Relaxed structures from a DFT study of F2 adsorbed on hydroxylated monoclinic HfO2(-111), with 2.3 terminal OH and 2.3 bridging OH per nm²

They can include metastable forms and reference structures, such as a clean host or a free molecule. Learned potentials proposed many of the starting structures, and made any amorphous part.

A slab (F2H12Hf36O78), relaxed in r2SCAN+rVV10 with the first 45 atoms held:
128
Lattice="11.8704 0 0 -4.9449 11.0328 0 0 0 28" pbc="T T F"
H 5.751 0.775 5.004
H 0.148 4.439 5
H 6.411 8.122 5.001
O 6.536 0.742 5.556
O 0.933 4.409 5.553
O 7.196 8.091 5.554
H 7.313 2.317 5.789
H 1.708 5.995 5.787
H -3.897 9.674 5.787
O 7.827 3.063 6.194
O 2.221 6.74 6.193
O -3.384 10.418 6.194
O 10.59 0.437 6.717
O 4.985 4.115 6.717
O -0.62 7.793 6.717
O 4.18 0.523 6.891
O -1.425 4.201 6.891
O 4.84 7.878 6.891
O 1.743 1.992 7.309
Hf 9.5 2.307 7.263
O 8.008 5.67 7.308
Hf 3.895 5.984 7.263
O 2.403 9.348 7.307
Hf -1.71 9.662 7.263
Hf 6.26 0.164 7.485
O 8.253 0.694 7.528
Hf 3.756 2.563 7.468
Hf 0.655 3.841 7.484
O 2.648 4.372 7.528
Hf -1.849 6.241 7.467
Hf 6.92 7.519 7.484
O -2.957 8.05 7.527
Hf 4.416 9.918 7.467
Hf 0.508 0.409 7.787
Hf 6.774 4.087 7.787
Hf 1.168 7.764 7.787
O 5.817 2.115 8.188
O 0.213 5.793 8.187
O 6.478 9.47 8.187
O -0.555 2.245 8.378
O 5.71 5.923 8.378
O 0.104 9.6 8.378
O 8.502 3.201 8.729
O 2.897 6.879 8.728
O -2.708 10.556 8.728
O 3.7 2.764 9.431
O -1.912 6.439 9.445
O 4.357 10.11 9.424
O 6.606 0.165 9.769
O 1.011 3.85 9.804
O 7.274 7.475 9.781
O 0.197 0.301 9.933
O 6.467 3.987 9.92
O 0.857 7.642 9.953
Hf 5.483 1.971 10.296
Hf -0.106 5.661 10.299
Hf 6.153 9.334 10.291
Hf -0.27 2.29 10.538
Hf 5.952 5.939 10.52
Hf 0.395 9.637 10.535
O 4.213 0.4 10.585
O -1.396 4.101 10.579
O 4.001 5.361 10.647
O 4.912 7.752 10.646
O 9.631 1.709 10.685
O -1.577 9 10.705
Hf -2.702 10.827 10.75
Hf 8.502 3.514 10.76
Hf 2.914 7.205 10.785
Hf 8.357 0.144 10.954
Hf 2.771 3.789 10.988
Hf -2.863 7.46 11.002
O 1.766 1.773 11.329
O 2.429 9.193 11.301
O 7.892 5.505 11.441
O 7.235 1.984 11.482
O -3.985 9.281 11.483
O 1.643 5.655 11.57
O 5.213 10.378 11.809
O 4.555 2.972 11.853
O -1.097 6.561 11.892
O 0.41 9.956 12.546
O -0.224 2.672 12.566
O 5.737 5.919 12.753
O 8.852 3.527 12.917
O 3.25 7.332 12.898
O -2.401 10.827 12.89
O 8.051 0.048 13.02
O 2.443 3.665 13.028
O -3.202 7.33 13.102
Hf 1.518 1.665 13.46
Hf 2.149 9.079 13.476
Hf 7.776 5.323 13.577
O 4.663 5.378 13.618
O 5.621 1.384 13.775
Hf 7.62 1.928 13.835
Hf 4.523 3.152 13.85
Hf 2.08 5.672 13.757
Hf -1.077 6.911 13.837
O 0.879 7.491 13.791
O 6.218 8.778 13.776
Hf -3.635 9.274 13.823
Hf 5.167 10.64 13.769
O 0.254 0.12 13.903
Hf -0.592 10.796 14.033
Hf -1.201 3.474 14.075
O 6.571 3.718 14.107
O 0.164 5.129 14.145
O 9.721 1.626 14.424
O -1.526 8.894 14.387
O 3.267 1.564 14.523
Hf 4.926 7.402 14.52
O -2.283 5.305 14.569
O 3.886 9.258 14.575
O 0.475 2.612 15.106
O 6.805 6.384 15.058
O 1.062 10.036 15.091
O 3.161 4.302 15.201
F 2.942 6.765 15.306
H 1.601 10.757 15.514
H 1.089 3.208 15.56
O 7.376 1.241 15.724
H 7.247 7.003 15.665
O -3.854 8.887 15.768
H 3.475 4.785 15.973
H 8.155 1.164 16.281
H -3.088 8.906 16.346
F 5.079 7.654 16.414

A slab (F2H12Hf36O78), relaxed in r2SCAN+rVV10 with the first 45 atoms held:
128
Lattice="11.8704 0 0 -4.9449 11.0328 0 0 0 28" pbc="T T F"
H 5.751 0.775 5.004
H 0.148 4.439 5
H 6.411 8.122 5.001
O 6.536 0.742 5.556
O 0.933 4.409 5.553
O 7.196 8.091 5.554
H 7.313 2.317 5.789
H 1.708 5.995 5.787
H -3.897 9.674 5.787
O 7.827 3.063 6.194
O 2.221 6.74 6.193
O -3.384 10.418 6.194
O 10.59 0.437 6.717
O 4.985 4.115 6.717
O -0.62 7.793 6.717
O 4.18 0.523 6.891
O -1.425 4.201 6.891
O 4.84 7.878 6.891
O 1.743 1.992 7.309
Hf 9.5 2.307 7.263
O 8.008 5.67 7.308
Hf 3.895 5.984 7.263
O 2.403 9.348 7.307
Hf -1.71 9.662 7.263
Hf 6.26 0.164 7.485
O 8.253 0.694 7.528
Hf 3.756 2.563 7.468
Hf 0.655 3.841 7.484
O 2.648 4.372 7.528
Hf -1.849 6.241 7.467
Hf 6.92 7.519 7.484
O -2.957 8.05 7.527
Hf 4.416 9.918 7.467
Hf 0.508 0.409 7.787
Hf 6.774 4.087 7.787
Hf 1.168 7.764 7.787
O 5.817 2.115 8.188
O 0.213 5.793 8.187
O 6.478 9.47 8.187
O -0.555 2.245 8.378
O 5.71 5.923 8.378
O 0.104 9.6 8.378
O 8.502 3.201 8.729
O 2.897 6.879 8.728
O -2.708 10.556 8.728
O 3.707 2.765 9.434
O -1.906 6.445 9.431
O 4.354 10.134 9.445
O 6.628 0.145 9.814
O 1.009 3.826 9.774
O 7.27 7.524 9.803
O 0.21 0.299 9.946
O 6.47 3.971 9.944
O 0.861 7.658 9.938
Hf 5.513 1.974 10.299
Hf -0.11 5.647 10.288
Hf 6.104 9.359 10.335
Hf -0.268 2.278 10.546
Hf 5.995 5.965 10.543
Hf 0.398 9.639 10.548
O 4.228 0.418 10.599
O -1.385 4.093 10.597
O 4.868 7.759 10.594
O 9.636 1.677 10.705
O 4.023 5.357 10.686
O -1.6 9.042 10.673
Hf -2.685 10.875 10.733
Hf 8.512 3.488 10.752
Hf 2.898 7.17 10.754
Hf 2.758 3.796 10.975
Hf -2.846 7.463 10.963
Hf 8.409 0.088 11.066
O 1.773 1.809 11.344
O 8.027 5.479 11.336
O 2.41 9.145 11.379
O 7.251 1.94 11.533
O 1.619 5.62 11.492
O -3.975 9.319 11.545
O 4.547 2.996 11.847
O -1.061 6.678 11.842
O 5.196 10.282 11.918
O -0.257 2.588 12.565
O 6.009 6.282 12.58
O 0.324 9.869 12.588
O 8.797 3.58 12.902
O 3.177 7.163 12.899
O -2.376 10.911 12.883
O 2.431 3.678 13.079
O -3.177 7.346 13.076
O 3.074 10.994 13.166
Hf 1.466 1.711 13.502
Hf 7.737 5.362 13.489
Hf 2.12 9.028 13.516
Hf -3.647 9.337 13.634
O -0.022 5.1 13.735
O 5.585 1.403 13.752
Hf 7.599 1.941 13.802
Hf 4.488 3.228 13.806
Hf 1.975 5.613 13.801
Hf -1.118 6.879 13.8
O 0.276 0.111 13.955
Hf -1.27 3.484 14.027
O 6.5 3.776 13.966
O 0.869 7.463 14.019
O 6.326 8.747 13.991
Hf -0.592 10.869 14.039
Hf 4.984 7.143 14.059
Hf 5.134 10.584 14.121
O 9.65 1.661 14.332
O 4.055 5.255 14.412
O 3.872 8.889 14.547
O -1.678 8.966 14.49
O 3.254 1.682 14.576
O -2.355 5.364 14.582
O 0.416 2.735 15.082
O 6.636 6.271 15.121
O 1.045 10.076 15.105
H 0.927 3.476 15.501
H 1.579 10.822 15.498
O 7.345 1.3 15.714
O 1.691 5.032 15.728
H 7.103 6.8 15.775
O -3.428 8.659 15.867
F 5.265 10.649 16.05
H 8.144 1.157 16.233
H 2.468 5.002 16.291
H -2.66 8.94 16.394
F 7.367 8.61 16.893

A slab (F2H12Hf36O78), relaxed in r2SCAN+rVV10 with the first 45 atoms held:
128
Lattice="11.8704 0 0 -4.9449 11.0328 0 0 0 28" pbc="T T F"
H 5.751 0.775 5.004
H 0.148 4.439 5
H 6.411 8.122 5.001
O 6.536 0.742 5.556
O 0.933 4.409 5.553
O 7.196 8.091 5.554
H 7.313 2.317 5.789
H 1.708 5.995 5.787
H -3.897 9.674 5.787
O 7.827 3.063 6.194
O 2.221 6.74 6.193
O -3.384 10.418 6.194
O 10.59 0.437 6.717
O 4.985 4.115 6.717
O -0.62 7.793 6.717
O 4.18 0.523 6.891
O -1.425 4.201 6.891
O 4.84 7.878 6.891
O 1.743 1.992 7.309
Hf 9.5 2.307 7.263
O 8.008 5.67 7.308
Hf 3.895 5.984 7.263
O 2.403 9.348 7.307
Hf -1.71 9.662 7.263
Hf 6.26 0.164 7.485
O 8.253 0.694 7.528
Hf 3.756 2.563 7.468
Hf 0.655 3.841 7.484
O 2.648 4.372 7.528
Hf -1.849 6.241 7.467
Hf 6.92 7.519 7.484
O -2.957 8.05 7.527
Hf 4.416 9.918 7.467
Hf 0.508 0.409 7.787
Hf 6.774 4.087 7.787
Hf 1.168 7.764 7.787
O 5.817 2.115 8.188
O 0.213 5.793 8.187
O 6.478 9.47 8.187
O -0.555 2.245 8.378
O 5.71 5.923 8.378
O 0.104 9.6 8.378
O 8.502 3.201 8.729
O 2.897 6.879 8.728
O -2.708 10.556 8.728
O 3.697 2.764 9.435
O -1.906 6.444 9.435
O 4.358 10.121 9.434
O 6.613 0.147 9.786
O 1.008 3.825 9.788
O 7.273 7.501 9.787
O 0.206 0.3 9.938
O 6.471 3.977 9.937
O 0.866 7.654 9.939
Hf 5.491 1.976 10.296
Hf -0.115 5.655 10.298
Hf 6.151 9.332 10.296
Hf -0.268 2.276 10.549
Hf 5.997 5.954 10.547
Hf 0.393 9.632 10.55
O 4.226 0.412 10.621
O -1.38 4.091 10.621
O 4.885 7.768 10.62
O 9.627 1.683 10.679
O 4.019 5.36 10.675
O -1.583 9.035 10.678
Hf 8.511 3.496 10.751
Hf 2.906 7.174 10.752
Hf -2.698 10.847 10.751
Hf 8.361 0.119 10.986
Hf 2.756 3.797 10.985
Hf -2.85 7.473 10.988
O 1.772 1.79 11.359
O 8.035 5.471 11.358
O 2.43 9.15 11.358
O 7.238 1.952 11.501
O 1.63 5.629 11.506
O -3.972 9.306 11.499
O 4.554 3.011 11.843
O 5.209 10.364 11.843
O -1.054 6.683 11.852
O -0.272 2.542 12.582
O 5.982 6.205 12.578
O 0.38 9.887 12.582
O 8.804 3.523 12.922
O 3.195 7.201 12.923
O -2.406 10.877 12.925
O 2.424 3.659 13.079
O -3.183 7.336 13.085
O 3.088 11.013 13.085
Hf 1.481 1.674 13.506
Hf 7.732 5.361 13.514
Hf 2.13 9.034 13.516
O 5.603 1.388 13.735
O 6.251 8.743 13.721
Hf 7.59 1.923 13.81
Hf 4.499 3.213 13.806
O -0.011 5.063 13.751
Hf 1.985 5.6 13.804
Hf -1.113 6.89 13.816
Hf -3.622 9.281 13.808
Hf 5.155 10.563 13.807
O 0.237 0.097 13.979
Hf -1.273 3.467 14.032
O 6.512 3.771 14.008
Hf 5.005 7.146 14.037
O 0.903 7.445 14.01
Hf -0.597 10.822 14.045
O 9.669 1.57 14.407
O 4.055 5.245 14.404
O -1.549 8.92 14.404
O 3.279 1.669 14.549
O -2.345 5.34 14.572
O 3.924 9.016 14.574
O 0.426 2.727 15.114
O 6.682 6.393 15.097
O 1.081 10.067 15.101
H 0.947 3.489 15.506
H 7.195 7.142 15.504
H 1.596 10.814 15.508
O 7.307 1.331 15.733
O 1.699 4.979 15.726
O 7.932 8.695 15.723
H 8.085 1.298 16.295
H 2.48 4.933 16.283
H -3.199 8.737 16.335
F 1.272 1.197 16.51
F 2.052 0.213 17.253

A slab (F2H12Hf36O78), relaxed in r2SCAN+rVV10 with the first 45 atoms held:
128
Lattice="11.8704 0 0 -4.9449 11.0328 0 0 0 28" pbc="T T F"
H 5.751 0.775 5.004
H 0.148 4.439 5
H 6.411 8.122 5.001
O 6.536 0.742 5.556
O 0.933 4.409 5.553
O 7.196 8.091 5.554
H 7.313 2.317 5.789
H 1.708 5.995 5.787
H -3.897 9.674 5.787
O 7.827 3.063 6.194
O 2.221 6.74 6.193
O -3.384 10.418 6.194
O 10.59 0.437 6.717
O 4.985 4.115 6.717
O -0.62 7.793 6.717
O 4.18 0.523 6.891
O -1.425 4.201 6.891
O 4.84 7.878 6.891
O 1.743 1.992 7.309
Hf 9.5 2.307 7.263
O 8.008 5.67 7.308
Hf 3.895 5.984 7.263
O 2.403 9.348 7.307
Hf -1.71 9.662 7.263
Hf 6.26 0.164 7.485
O 8.253 0.694 7.528
Hf 3.756 2.563 7.468
Hf 0.655 3.841 7.484
O 2.648 4.372 7.528
Hf -1.849 6.241 7.467
Hf 6.92 7.519 7.484
O -2.957 8.05 7.527
Hf 4.416 9.918 7.467
Hf 0.508 0.409 7.787
Hf 6.774 4.087 7.787
Hf 1.168 7.764 7.787
O 5.817 2.115 8.188
O 0.213 5.793 8.187
O 6.478 9.47 8.187
O -0.555 2.245 8.378
O 5.71 5.923 8.378
O 0.104 9.6 8.378
O 8.502 3.201 8.729
O 2.897 6.879 8.728
O -2.708 10.556 8.728
O 3.706 2.768 9.434
O -1.916 6.425 9.43
O 4.352 10.125 9.435
O 6.621 0.163 9.806
O 1.01 3.823 9.78
O 7.259 7.5 9.779
O 0.2 0.299 9.933
O 6.463 3.974 9.938
O 0.87 7.651 9.937
Hf 5.505 1.983 10.305
Hf -0.119 5.652 10.29
Hf 6.14 9.33 10.287
Hf -0.27 2.27 10.549
Hf 5.993 5.949 10.548
Hf 0.396 9.634 10.543
O 4.234 0.412 10.612
O -1.369 4.087 10.616
O 4.878 7.757 10.639
O 9.629 1.691 10.693
O 4.006 5.351 10.691
O -1.581 9.034 10.66
Hf -2.693 10.846 10.741
Hf 8.518 3.513 10.765
Hf 2.897 7.162 10.76
Hf 8.359 0.137 11.015
Hf 2.742 3.783 10.981
Hf -2.857 7.476 10.961
O 1.776 1.786 11.339
O 8.007 5.48 11.353
O 2.433 9.143 11.355
O 7.263 1.99 11.539
O 1.597 5.61 11.534
O -3.976 9.313 11.48
O 4.514 2.974 11.845
O -1.034 6.706 11.831
O 5.199 10.348 11.83
O -0.265 2.483 12.594
O 5.982 6.173 12.6
O 0.371 9.872 12.575
O 3.165 7.173 12.925
O -2.386 10.866 12.902
O 8.903 3.683 12.965
O -3.18 7.344 13.023
O 2.381 3.641 13.085
O 3.062 11.002 13.099
Hf 1.495 1.628 13.49
Hf 7.683 5.385 13.548
Hf 2.142 9.049 13.501
O 6.257 8.684 13.699
O 5.627 1.406 13.778
Hf 4.478 3.203 13.797
Hf 1.927 5.566 13.816
Hf -1.071 7.011 13.781
Hf -3.628 9.265 13.789
Hf 5.156 10.495 13.79
Hf 7.633 1.977 13.926
O 6.453 3.792 13.877
O -0.21 5.086 13.918
O 0.258 0.045 13.986
Hf 4.966 7.124 14.043
O 0.906 7.443 14.001
Hf -0.574 10.843 14.037
Hf -1.222 3.282 14.138
O 9.735 1.408 14.298
O 4.001 5.231 14.402
O -1.556 8.956 14.418
O 3.274 1.642 14.563
O 3.92 8.97 14.578
F -2.483 5.954 14.871
O 0.499 2.626 15.127
O 6.628 6.378 15.124
O 1.075 10.041 15.09
O 8.731 3.587 15.191
H 0.996 3.392 15.528
H 7.154 7.135 15.514
H 1.603 10.773 15.518
O 1.686 4.949 15.736
O 7.934 8.64 15.7
O 7.297 1.218 15.759
H 2.487 4.916 16.265
H -3.161 8.574 16.263
H 7.952 1.386 16.442
F 8.904 3.4 16.629

A slab (F2H12Hf36O78), relaxed in r2SCAN+rVV10 with the first 45 atoms held:
128
Lattice="11.8704 0 0 -4.9449 11.0328 0 0 0 28" pbc="T T F"
H 5.751 0.775 5.004
H 0.148 4.439 5
H 6.411 8.122 5.001
O 6.536 0.742 5.556
O 0.933 4.409 5.553
O 7.196 8.091 5.554
H 7.313 2.317 5.789
H 1.708 5.995 5.787
H -3.897 9.674 5.787
O 7.827 3.063 6.194
O 2.221 6.74 6.193
O -3.384 10.418 6.194
O 10.59 0.437 6.717
O 4.985 4.115 6.717
O -0.62 7.793 6.717
O 4.18 0.523 6.891
O -1.425 4.201 6.891
O 4.84 7.878 6.891
O 1.743 1.992 7.309
Hf 9.5 2.307 7.263
O 8.008 5.67 7.308
Hf 3.895 5.984 7.263
O 2.403 9.348 7.307
Hf -1.71 9.662 7.263
Hf 6.26 0.164 7.485
O 8.253 0.694 7.528
Hf 3.756 2.563 7.468
Hf 0.655 3.841 7.484
O 2.648 4.372 7.528
Hf -1.849 6.241 7.467
Hf 6.92 7.519 7.484
O -2.957 8.05 7.527
Hf 4.416 9.918 7.467
Hf 0.508 0.409 7.787
Hf 6.774 4.087 7.787
Hf 1.168 7.764 7.787
O 5.817 2.115 8.188
O 0.213 5.793 8.187
O 6.478 9.47 8.187
O -0.555 2.245 8.378
O 5.71 5.923 8.378
O 0.104 9.6 8.378
O 8.502 3.201 8.729
O 2.897 6.879 8.728
O -2.708 10.556 8.728
O 3.703 2.758 9.434
O -1.908 6.434 9.437
O 4.355 10.12 9.43
O 6.614 0.15 9.784
O 1.007 3.842 9.805
O 7.272 7.495 9.79
O 0.202 0.306 9.947
O 6.468 3.977 9.938
O 0.864 7.644 9.938
Hf 5.502 1.971 10.294
Hf -0.127 5.654 10.292
Hf 6.157 9.339 10.29
Hf 5.992 5.947 10.549
Hf 0.39 9.629 10.545
O 4.231 0.408 10.619
Hf -0.272 2.289 10.615
O -1.385 4.093 10.621
O 4.886 7.765 10.607
O 9.63 1.686 10.702
O 4.002 5.356 10.67
Hf 2.917 7.188 10.733
O -1.583 9.026 10.67
Hf -2.7 10.848 10.747
Hf 8.518 3.498 10.767
Hf 8.36 0.121 10.981
Hf 2.764 3.772 10.973
Hf -2.852 7.474 10.985
O 1.788 1.791 11.339
O 2.423 9.147 11.336
O 8.019 5.471 11.366
O 7.245 1.959 11.501
O 1.62 5.635 11.544
O -3.974 9.311 11.487
O 4.558 2.998 11.843
O 5.197 10.349 11.829
O -1.045 6.66 11.865
O -0.234 2.582 12.633
O 5.929 6.161 12.589
O 0.364 9.859 12.577
O 3.208 7.209 12.886
O -2.405 10.866 12.912
O 8.8 3.549 12.983
O 2.452 3.662 13.076
O -3.196 7.361 13.054
O 3.041 10.985 13.06
Hf 1.457 1.663 13.493
Hf 7.723 5.359 13.517
Hf 2.133 9.049 13.5
O 5.595 1.38 13.712
Hf 1.97 5.627 13.654
O 6.253 8.716 13.706
Hf 7.61 1.922 13.799
Hf 4.5 3.174 13.807
Hf -1.114 6.918 13.827
Hf -3.624 9.273 13.801
Hf 5.143 10.561 13.788
O 0.243 0.059 13.992
O 6.477 3.772 14.016
O 0.036 5.102 13.961
Hf 5.006 7.168 14.037
O 0.931 7.452 14.016
Hf -0.601 10.82 14.035
O 9.66 1.481 14.252
Hf -1.307 3.505 14.263
O -1.554 8.925 14.428
O 3.923 5.274 14.509
O -2.368 5.452 14.526
O 3.277 1.638 14.569
O 3.919 9.004 14.574
O 0.524 2.646 15.074
O 6.644 6.391 15.108
O 1.087 10.076 15.095
H 7.169 7.134 15.513
H 1.607 10.814 15.506
O 7.328 1.371 15.721
O 7.939 8.676 15.724
O 2.084 5.202 15.921
H 0.492 2.393 15.999
F 10.062 3.352 16.136
H 8.089 1.471 16.303
H -3.151 8.621 16.282
H 2.859 5.504 16.424
F 0.987 5.447 16.859

A slab (F2H12Hf36O78), relaxed in r2SCAN+rVV10 with the first 45 atoms held:
128
Lattice="11.8704 0 0 -4.9449 11.0328 0 0 0 28" pbc="T T F"
H 5.751 0.775 5.004
H 0.148 4.439 5
H 6.411 8.122 5.001
O 6.536 0.742 5.556
O 0.933 4.409 5.553
O 7.196 8.091 5.554
H 7.313 2.317 5.789
H 1.708 5.995 5.787
H -3.897 9.674 5.787
O 7.827 3.063 6.194
O 2.221 6.74 6.193
O -3.384 10.418 6.194
O 10.59 0.437 6.717
O 4.985 4.115 6.717
O -0.62 7.793 6.717
O 4.18 0.523 6.891
O -1.425 4.201 6.891
O 4.84 7.878 6.891
O 1.743 1.992 7.309
Hf 9.5 2.307 7.263
O 8.008 5.67 7.308
Hf 3.895 5.984 7.263
O 2.403 9.348 7.307
Hf -1.71 9.662 7.263
Hf 6.26 0.164 7.485
O 8.253 0.694 7.528
Hf 3.756 2.563 7.468
Hf 0.655 3.841 7.484
O 2.648 4.372 7.528
Hf -1.849 6.241 7.467
Hf 6.92 7.519 7.484
O -2.957 8.05 7.527
Hf 4.416 9.918 7.467
Hf 0.508 0.409 7.787
Hf 6.774 4.087 7.787
Hf 1.168 7.764 7.787
O 5.817 2.115 8.188
O 0.213 5.793 8.187
O 6.478 9.47 8.187
O -0.555 2.245 8.378
O 5.71 5.923 8.378
O 0.104 9.6 8.378
O 8.502 3.201 8.729
O 2.897 6.879 8.728
O -2.708 10.556 8.728
O 3.696 2.754 9.431
O -1.909 6.445 9.435
O 4.357 10.117 9.431
O 6.603 0.145 9.791
O 1.01 3.814 9.784
O 7.28 7.506 9.8
O 0.212 0.294 9.939
O 6.474 3.982 9.935
O 0.862 7.661 9.946
Hf 5.495 1.976 10.292
Hf -0.111 5.649 10.29
Hf 6.146 9.334 10.293
Hf -0.267 2.268 10.543
Hf 5.997 5.956 10.546
O 4.224 0.413 10.633
O -1.377 4.082 10.609
O 4.887 7.77 10.616
Hf 0.387 9.637 10.606
O 9.625 1.679 10.663
Hf 8.514 3.49 10.748
O 4.021 5.365 10.664
Hf 2.9 7.182 10.745
O -1.589 9.027 10.7
Hf -2.682 10.845 10.754
Hf 8.353 0.125 10.977
Hf 2.762 3.804 10.966
Hf -2.84 7.455 11.003
O 1.786 1.775 11.368
O 8.041 5.467 11.364
O 2.428 9.159 11.355
O 7.232 1.953 11.496
O 1.633 5.637 11.483
O -3.972 9.312 11.521
O 4.566 3.025 11.83
O -1.066 6.638 11.845
O 5.202 10.37 11.831
O -0.278 2.511 12.569
O 5.986 6.198 12.581
O 0.356 9.888 12.638
O 8.809 3.498 12.909
O 3.21 7.193 12.904
O 2.429 3.689 13.041
O -2.372 10.847 13.004
O 8.035 0.001 13.076
O -3.161 7.324 13.125
Hf 1.481 1.686 13.506
Hf 7.748 5.351 13.503
Hf 2.093 9.038 13.498
O 0.013 5.004 13.709
O 6.228 8.749 13.672
Hf -3.704 9.312 13.742
O 5.61 1.453 13.785
Hf 7.598 1.936 13.824
Hf 4.507 3.275 13.786
Hf 2.009 5.598 13.79
Hf -1.066 6.729 13.825
Hf 5.116 10.569 13.793
O 0.213 0.102 13.961
Hf -1.262 3.405 14.045
O 6.526 3.799 14.009
Hf 4.99 7.155 14.023
O 0.908 7.405 13.97
Hf -0.583 10.975 14.22
O -1.505 8.87 14.315
O 9.672 1.553 14.419
O 4.06 5.271 14.418
O 3.265 1.796 14.52
O -2.331 5.244 14.58
O 3.926 9.011 14.557
O 0.434 2.692 15.093
O 6.692 6.405 15.096
O 1.194 10.07 15.066
H 0.945 3.446 15.493
H 7.211 7.086 15.557
O -1.37 8.151 15.586
F -3.872 8.87 15.641
H 1.683 10.756 15.574
O 1.688 4.995 15.707
O 7.347 1.403 15.759
F -1.201 10.638 16.079
H -1.209 8.933 16.178
H 8.127 1.396 16.32
H 2.445 4.969 16.297
